Relaxed structures: P42/mnm MgF2(100) on I4/mmm Na4OI2(001)

3 cells of MgF2(100) on 2 of Na4OI2(001), with [010] along [010]; the film is strained by +1.4% and +0.3% in the plane and −0.7% along its normal. The learned potential PET-MAD placed the film on the substrate, for up to three pairs of terminations. DFT then relaxed up to 6 Å on each side of the interface, with the rest of the substrate held and the rest of the film rigid, and the same atoms of each slab alone.

The interface (48 F, 12 I, 24 Mg, 24 Na and 6 O atoms), relaxed in r2SCAN+rVV10:
114
Lattice="4.6013 0 0 0 9.2026 0 0 0 53.76" pbc="T T F"
I 2.298 2.3 6.567
I 2.298 6.901 6.567
Na 0.001 4.6 6.765
Na 0.001 9.201 6.765
O 0.004 0.003 8.999
Na 2.307 0.005 8.991
Na 4.595 2.302 8.995
O 0.004 4.604 8.999
Na 2.307 4.606 8.991
Na 4.595 6.904 8.995
Na 0 0 11.245
Na 0 4.601 11.245
I 2.301 2.301 11.392
I 2.301 6.902 11.392
I 0 0 14.462
I 0 4.601 14.462
Na 2.301 2.301 14.609
Na 2.301 6.902 14.609
Na 2.301 0 16.865
Na 0 2.301 16.865
O 2.301 2.301 16.865
Na 2.301 4.601 16.865
Na 0 6.902 16.865
O 2.301 6.902 16.865
Na 2.301 2.301 19.121
Na 2.301 6.902 19.121
I 0 0 19.269
I 0 4.601 19.269
I 2.301 2.301 22.338
I 2.301 6.902 22.338
Na 0 0 22.486
Na 0 4.601 22.486
Na 0.002 2.301 24.743
Na 2.287 4.608 24.737
O 4.588 4.593 24.742
Na 2.286 9.197 24.747
O 4.587 0.009 24.753
Na 4.593 6.903 24.758
Na 4.552 0.007 27.02
Na 4.556 4.599 26.998
I 2.281 6.892 27.138
I 2.329 2.313 27.211
F 0.18 0.716 29.202
F 0.182 4.01 29.191
F 0.047 6.983 29.448
Mg 0.905 2.366 29.998
Mg 0.914 5.466 30.209
Mg 0.916 8.48 30.237
F 1.966 0.844 30.934
F 1.965 3.898 30.925
F 1.996 6.97 30.998
F 4.221 2.369 31.52
F 4.233 5.421 31.659
F 4.231 8.523 31.674
Mg 3.257 0.856 32.431
Mg 3.258 3.887 32.423
Mg 3.271 6.969 32.474
F 2.323 2.372 33.312
F 2.31 5.426 33.319
F 2.307 8.515 33.319
F 0.019 0.85 33.867
F 0.02 3.892 33.863
F 0.02 6.971 33.889
Mg 0.95 2.371 34.746
Mg 0.95 5.439 34.746
Mg 0.95 8.506 34.746
F 1.863 0.834 35.636
F 1.863 3.902 35.636
F 1.863 6.97 35.636
F 4.166 2.368 36.135
F 4.166 5.436 36.135
F 4.166 8.503 36.135
Mg 3.251 0.837 37.022
Mg 3.251 3.905 37.022
Mg 3.251 6.972 37.022
F 2.335 2.372 37.91
F 2.335 5.44 37.91
F 2.335 8.507 37.91
F 0.036 0.84 38.41
F 0.036 3.908 38.41
F 0.036 6.975 38.41
Mg 0.95 2.371 39.299
Mg 0.95 5.439 39.299
Mg 0.95 8.506 39.299
F 1.863 0.834 40.189
F 1.863 3.902 40.189
F 1.863 6.97 40.189
F 4.166 2.368 40.688
F 4.166 5.436 40.688
F 4.166 8.503 40.688
Mg 3.251 0.837 41.575
Mg 3.251 3.905 41.575
Mg 3.251 6.972 41.575
F 2.331 2.37 42.465
F 2.331 5.437 42.465
F 2.331 8.505 42.465
F 0.024 0.836 42.986
F 0.024 3.903 42.986
F 0.024 6.971 42.986
Mg 0.95 2.369 43.868
Mg 0.95 5.437 43.868
Mg 0.95 8.504 43.868
F 1.895 0.835 44.741
F 1.895 3.903 44.741
F 1.895 6.97 44.741
F 4.259 2.37 45.345
F 4.259 5.438 45.345
F 4.259 8.505 45.345
Mg 3.189 0.835 46.192
Mg 3.189 3.903 46.192
Mg 3.189 6.97 46.192
F 2.59 2.369 47.16
F 2.59 5.436 47.16
F 2.59 8.504 47.16

The strained slab of P42/mnm MgF2(100) alone (48 F and 24 Mg atoms), relaxed in r2SCAN+rVV10:
72
Lattice="4.6013 0 0 0 9.2026 0 0 0 32" pbc="T T F"
F 0.245 0.837 7.019
F 0.245 3.905 7.019
F 0.245 6.972 7.019
Mg 0.856 2.371 7.968
Mg 0.856 5.439 7.968
Mg 0.856 8.506 7.968
F 1.931 0.837 8.812
F 1.931 3.905 8.812
F 1.931 6.972 8.812
F 4.169 2.371 9.422
F 4.169 5.439 9.422
F 4.169 8.506 9.422
Mg 3.223 0.837 10.286
Mg 3.223 3.905 10.286
Mg 3.223 6.972 10.286
F 2.295 2.371 11.171
F 2.295 5.439 11.171
F 2.295 8.506 11.171
F 4.6 0.838 11.697
F 4.6 3.905 11.697
F 4.6 6.973 11.697
Mg 0.919 2.372 12.586
Mg 0.919 5.439 12.586
Mg 0.919 8.507 12.586
F 1.831 0.835 13.475
F 1.831 3.903 13.475
F 1.831 6.97 13.475
F 4.134 2.369 13.974
F 4.134 5.437 13.974
F 4.134 8.504 13.974
Mg 3.219 0.838 14.861
Mg 3.219 3.905 14.861
Mg 3.219 6.973 14.861
F 2.304 2.373 15.749
F 2.304 5.441 15.749
F 2.304 8.508 15.749
F 0.004 0.841 16.25
F 0.004 3.908 16.25
F 0.004 6.976 16.25
Mg 0.919 2.372 17.139
Mg 0.919 5.439 17.139
Mg 0.919 8.507 17.139
F 1.831 0.835 18.028
F 1.831 3.903 18.028
F 1.831 6.97 18.028
F 4.134 2.369 18.527
F 4.134 5.437 18.527
F 4.134 8.504 18.527
Mg 3.219 0.838 19.414
Mg 3.219 3.905 19.414
Mg 3.219 6.973 19.414
F 2.3 2.371 20.305
F 2.3 5.438 20.305
F 2.3 8.506 20.305
F 4.594 0.837 20.825
F 4.594 3.904 20.825
F 4.594 6.972 20.825
Mg 0.919 2.37 21.707
Mg 0.919 5.438 21.707
Mg 0.919 8.505 21.707
F 1.864 0.836 22.58
F 1.864 3.904 22.58
F 1.864 6.971 22.58
F 4.227 2.371 23.184
F 4.227 5.439 23.184
F 4.227 8.506 23.184
Mg 3.157 0.836 24.031
Mg 3.157 3.904 24.031
Mg 3.157 6.971 24.031
F 2.559 2.369 24.999
F 2.559 5.437 24.999
F 2.559 8.504 24.999
